Relaxed structures: Fm-3m HfN(100) on P63mc MgTe(10-10)

10 cells of HfN(100) on 3 of MgTe(10-10), with [001] along [1-210]; the film is strained by +0.9% and −1.2% in the plane and +0.3% along its normal. The learned potential PET-MAD placed the film on the substrate, for up to three pairs of terminations. DFT then relaxed up to 6 Å on each side of the interface, with the rest of the substrate held and the rest of the film rigid, and the same atoms of each slab alone.

The interface (60 Hf, 30 Mg, 60 N and 30 Te atoms), relaxed in r2SCAN+rVV10:
180
Lattice="4.5544 0 0 0 22.3084 0 0 0 44.8" pbc="T T F"
Te 4.552 4.424 6.685
Te 4.552 11.861 6.685
Te 4.552 19.297 6.685
Mg 0.001 6.939 7.545
Mg 0.001 14.375 7.545
Mg 0.001 21.811 7.545
Mg 2.276 3.749 8.108
Mg 2.276 11.185 8.108
Mg 2.276 18.621 8.108
Te 2.28 0.881 8.242
Te 2.28 8.317 8.242
Te 2.28 15.753 8.242
Te 2.277 4.636 10.812
Te 2.277 12.072 10.812
Te 2.277 19.508 10.812
Mg 2.276 7.42 10.903
Mg 2.276 14.856 10.903
Mg 2.276 22.292 10.903
Te 0 0.947 12.157
Mg 0 3.738 12.157
Te 0 8.383 12.157
Mg 0 11.174 12.157
Te 0 15.819 12.157
Mg 0 18.61 12.157
Mg 0 0.02 14.787
Te 0 4.665 14.787
Mg 0 7.456 14.787
Te 0 12.101 14.787
Mg 0 14.892 14.787
Te 0 19.537 14.787
Te 2.277 0.947 16.101
Mg 2.277 3.738 16.101
Te 2.277 8.383 16.101
Mg 2.277 11.174 16.101
Te 2.277 15.819 16.101
Mg 2.277 18.61 16.101
Mg 2.277 0.02 18.731
Te 2.277 4.665 18.731
Mg 2.277 7.456 18.731
Te 2.277 12.101 18.731
Mg 2.277 14.892 18.731
Te 2.277 19.537 18.731
Te 0 8.41 19.931
Mg 0 3.659 20.039
Mg 0 11.184 19.967
Te 0 15.912 19.97
Te 0 0.874 20.093
Mg 0 18.725 20.211
Mg 4.553 7.351 22.447
Mg 0 14.752 22.471
Te 4.552 11.989 22.56
Te 0.001 4.627 22.701
Mg 4.553 0.218 22.832
Te 0.002 19.608 23.02
Te 2.276 1.509 23.833
Te 2.276 7.99 23.84
Mg 2.274 10.914 23.798
Te 2.277 15.646 23.756
Mg 2.279 4.521 24.238
Mg 2.28 18.342 24.223
N 2.281 4.761 26.407
N 2.282 18.213 26.439
N 0.004 2.546 26.742
N 0.004 7.033 26.724
Hf 2.282 7.077 26.718
N 0.004 15.94 26.745
Hf 2.282 15.924 26.737
N 0.005 20.422 26.723
Hf 0.005 0.322 26.825
N 2.282 0.288 26.843
Hf 2.282 2.474 26.753
Hf 0.004 4.786 26.768
Hf 0.005 9.273 26.776
N 2.282 9.266 26.847
N 0.004 11.505 26.786
Hf 2.282 11.498 26.765
Hf 0.005 13.716 26.81
N 2.282 13.703 26.778
Hf 0.005 18.187 26.811
Hf 2.282 20.442 26.855
N 0.005 0.327 28.931
N 2.282 2.559 28.924
N 0.005 4.787 28.871
N 2.282 7.022 28.907
N 0.005 9.254 28.889
N 2.282 11.48 28.936
N 0.005 13.714 28.907
N 2.282 15.928 28.923
N 0.005 18.17 28.912
N 2.282 20.409 28.945
Hf 0.005 2.565 29.026
Hf 2.282 4.785 28.975
Hf 0.005 7.014 29.018
Hf 2.282 9.254 29.042
Hf 0.005 15.95 29.022
Hf 2.282 18.161 29.002
Hf 0.005 20.401 29.046
Hf 2.282 0.335 29.071
Hf 0.005 11.485 29.063
Hf 2.282 13.708 29.058
Hf 0.005 0.325 31.207
Hf 2.282 2.555 31.186
Hf 0.005 4.794 31.163
Hf 2.282 7.017 31.188
Hf 0.005 9.241 31.207
Hf 2.282 11.473 31.224
Hf 0.005 13.71 31.203
Hf 2.282 15.936 31.189
Hf 0.005 18.167 31.172
Hf 2.282 20.399 31.194
N 2.282 0.326 31.318
N 0.005 2.561 31.294
N 2.282 4.787 31.264
N 0.005 7.012 31.288
N 2.282 9.245 31.309
N 0.005 11.474 31.317
N 2.282 13.708 31.311
N 0.005 15.942 31.292
N 2.282 18.166 31.277
N 0.005 20.395 31.305
N 0.005 0.322 33.492
Hf 2.282 0.322 33.492
Hf 0.005 2.553 33.492
N 2.282 2.553 33.492
N 0.005 4.784 33.492
Hf 2.282 4.784 33.492
Hf 0.005 7.015 33.492
N 2.282 7.015 33.492
N 0.005 9.246 33.492
Hf 2.282 9.246 33.492
Hf 0.005 11.476 33.492
N 2.282 11.476 33.492
N 0.005 13.707 33.492
Hf 2.282 13.707 33.492
Hf 0.005 15.938 33.492
N 2.282 15.938 33.492
N 0.005 18.169 33.492
Hf 2.282 18.169 33.492
Hf 0.005 20.4 33.492
N 2.282 20.4 33.492
Hf 0.006 0.322 35.744
Hf 2.283 2.553 35.744
Hf 0.006 4.783 35.744
Hf 2.283 7.014 35.744
Hf 0.006 9.245 35.744
Hf 2.283 11.476 35.744
Hf 0.006 13.707 35.744
Hf 2.283 15.938 35.744
Hf 0.006 18.169 35.744
Hf 2.283 20.399 35.744
N 2.284 0.322 35.764
N 0.007 2.552 35.764
N 2.284 4.783 35.764
N 0.007 7.014 35.764
N 2.284 9.245 35.764
N 0.007 11.476 35.764
N 2.284 13.707 35.764
N 0.007 15.938 35.764
N 2.284 18.168 35.764
N 0.007 20.399 35.764
Hf 2.285 0.323 37.904
Hf 0.008 2.554 37.904
Hf 2.285 4.784 37.904
Hf 0.008 7.015 37.904
Hf 2.285 9.246 37.904
Hf 0.008 11.477 37.904
Hf 2.285 13.708 37.904
Hf 0.008 15.939 37.904
Hf 2.285 18.169 37.904
Hf 0.008 20.4 37.904
N 0.007 0.322 38.106
N 2.285 2.553 38.106
N 0.007 4.784 38.106
N 2.285 7.015 38.106
N 0.007 9.246 38.106
N 2.285 11.477 38.106
N 0.007 13.707 38.106
N 2.285 15.938 38.106
N 0.007 18.169 38.106
N 2.285 20.4 38.106

The strained slab of Fm-3m HfN(100) alone (60 Hf and 60 N atoms), relaxed in r2SCAN+rVV10:
120
Lattice="4.5544 0 0 0 22.3084 0 0 0 25.6" pbc="T T F"
N 2.284 0.314 7.1
N 0.006 2.545 7.1
N 2.284 4.776 7.1
N 0.006 7.006 7.1
N 2.284 9.237 7.1
N 0.006 11.468 7.1
N 2.284 13.699 7.1
N 0.006 15.93 7.1
N 2.284 18.161 7.1
N 0.006 20.391 7.1
Hf 0.006 0.314 7.286
Hf 2.284 2.545 7.286
Hf 0.006 4.776 7.286
Hf 2.284 7.006 7.286
Hf 0.006 9.237 7.286
Hf 2.284 11.468 7.286
Hf 0.006 13.699 7.286
Hf 2.284 15.93 7.286
Hf 0.006 18.161 7.286
Hf 2.284 20.392 7.286
N 0.006 0.314 9.383
N 2.284 2.545 9.383
N 0.006 4.776 9.383
N 2.284 7.007 9.383
N 0.006 9.237 9.383
N 2.284 11.468 9.383
N 0.006 13.699 9.383
N 2.284 15.93 9.383
N 0.006 18.161 9.383
N 2.284 20.392 9.383
Hf 2.284 0.314 9.469
Hf 0.006 2.545 9.469
Hf 2.283 4.776 9.469
Hf 0.006 7.006 9.469
Hf 2.284 9.237 9.469
Hf 0.006 11.468 9.469
Hf 2.283 13.699 9.469
Hf 0.006 15.93 9.469
Hf 2.284 18.161 9.469
Hf 0.006 20.392 9.469
Hf 0.006 0.315 11.626
Hf 2.284 2.545 11.626
Hf 0.006 4.776 11.626
Hf 2.284 7.007 11.626
Hf 0.006 9.238 11.626
Hf 2.284 11.469 11.626
Hf 0.006 13.7 11.626
Hf 2.284 15.931 11.626
Hf 0.006 18.161 11.626
Hf 2.283 20.392 11.626
N 2.284 0.315 11.729
N 0.006 2.545 11.729
N 2.283 4.776 11.729
N 0.007 7.007 11.729
N 2.284 9.238 11.729
N 0.007 11.469 11.729
N 2.283 13.7 11.729
N 0.006 15.93 11.729
N 2.284 18.161 11.729
N 0.006 20.392 11.729
N 0.006 0.315 13.925
Hf 2.284 0.315 13.925
Hf 0.006 2.546 13.925
N 2.284 2.546 13.925
N 0.006 4.776 13.925
Hf 2.284 4.776 13.925
Hf 0.006 7.007 13.925
N 2.284 7.007 13.925
N 0.006 9.238 13.925
Hf 2.284 9.238 13.925
Hf 0.006 11.469 13.925
N 2.284 11.469 13.925
N 0.006 13.7 13.925
Hf 2.284 13.7 13.925
Hf 0.006 15.931 13.925
N 2.284 15.931 13.925
N 0.006 18.161 13.925
Hf 2.284 18.161 13.925
Hf 0.006 20.392 13.925
N 2.284 20.392 13.925
Hf 0.008 0.314 16.177
N 2.286 0.314 16.197
N 0.008 2.545 16.197
Hf 2.285 2.545 16.177
Hf 0.008 4.776 16.177
N 2.286 4.776 16.197
N 0.008 7.007 16.197
Hf 2.285 7.007 16.177
Hf 0.008 9.238 16.177
N 2.286 9.238 16.197
N 0.008 11.468 16.197
Hf 2.285 11.468 16.177
Hf 0.008 13.699 16.177
N 2.286 13.699 16.197
N 0.008 15.93 16.197
Hf 2.285 15.93 16.177
Hf 0.008 18.161 16.177
N 2.286 18.161 16.197
N 0.008 20.392 16.197
Hf 2.285 20.392 16.177
Hf 2.287 0.315 18.337
Hf 0.01 2.546 18.337
Hf 2.287 4.777 18.337
Hf 0.01 7.008 18.337
Hf 2.287 9.239 18.337
Hf 0.01 11.469 18.337
Hf 2.287 13.7 18.337
Hf 0.01 15.931 18.337
Hf 2.287 18.162 18.337
Hf 0.01 20.393 18.337
N 0.009 0.315 18.54
N 2.287 2.546 18.54
N 0.009 4.777 18.54
N 2.287 7.007 18.54
N 0.009 9.238 18.54
N 2.287 11.469 18.54
N 0.009 13.7 18.54
N 2.287 15.931 18.54
N 0.009 18.162 18.54
N 2.287 20.392 18.54
